Relaxed structures: P4/mmm SrNb4O6(001) on Im-3m V(100)

1 cell of SrNb4O6(001) on 2 of V(100), with [010] along [01-1]; the film is strained by +1.2% and +1.2% in the plane and −0.5% along its normal. The learned potential PET-MAD placed the film on the substrate, for up to three pairs of terminations. DFT then relaxed up to 6 Å on each side of the interface, with the rest of the substrate held and the rest of the film rigid, and the same atoms of each slab alone.

The interface (8 Nb, 12 O, 2 Sr and 16 V atoms), relaxed in r2SCAN+rVV10:
38
Lattice="2.9789 2.9789 0 -2.9789 2.9789 0 0 0 40.32" pbc="T T F"
V -1.492 4.461 7.001
V 1.487 4.461 7.001
V -0.001 2.973 8.337
V -0.001 5.952 8.337
V -1.49 4.466 9.835
V 1.489 4.466 9.835
V 0 2.977 11.361
V 0 5.956 11.361
V 1.488 1.489 12.795
V 1.488 4.468 12.804
V -0.004 2.979 14.317
V 2.975 2.98 14.317
V 1.486 1.491 15.794
V 1.485 4.471 15.853
V -0.004 2.982 17.193
V 2.974 2.983 17.193
O -0.004 0.004 19.146
Nb -1.493 1.493 19.063
O -0.004 2.983 19.146
Nb -0.002 0.003 21.213
O 1.486 1.493 21.188
Nb -0.003 2.983 21.213
O -0.004 0.005 23.326
O -0.006 2.983 23.325
Nb 1.485 4.471 23.254
Nb -0.001 0.003 25.443
O 1.485 1.493 25.359
Nb -0.004 2.987 25.444
Nb -1.492 1.494 27.377
O -0.003 0.004 27.56
O -0.002 2.983 27.559
Sr -1.446 4.496 29.243
O 1.444 4.451 29.484
O 0.084 0.09 31.426
Nb -1.409 1.553 31.418
O 0.033 2.991 31.402
Sr -1.296 4.61 32.98
O 1.331 4.365 33.334

The strained slab of P4/mmm SrNb4O6(001) alone (8 Nb, 12 O and 2 Sr atoms), relaxed in r2SCAN+rVV10:
22
Lattice="2.9789 2.9789 0 -2.9789 2.9789 0 0 0 28" pbc="T T F"
O -0.002 0.008 6.936
O -0.002 2.986 6.936
Nb -1.491 1.497 7.045
Nb 0 0.006 8.958
Nb -0.002 2.985 8.958
O 1.488 1.496 9.081
O -0.002 0.008 11.119
Nb -1.492 1.496 11.111
O -0.002 2.985 11.119
O 1.487 1.496 13.138
Nb 0 0.006 13.223
Nb -0.003 2.991 13.223
Nb -1.491 1.497 15.157
O -0.002 0.007 15.339
O 0 2.986 15.338
Sr -1.445 4.499 17.023
O 1.445 4.454 17.264
O 0.085 0.093 19.206
Nb -1.408 1.556 19.197
O 0.034 2.995 19.181
Sr -1.294 4.613 20.76
O 1.332 4.369 21.113
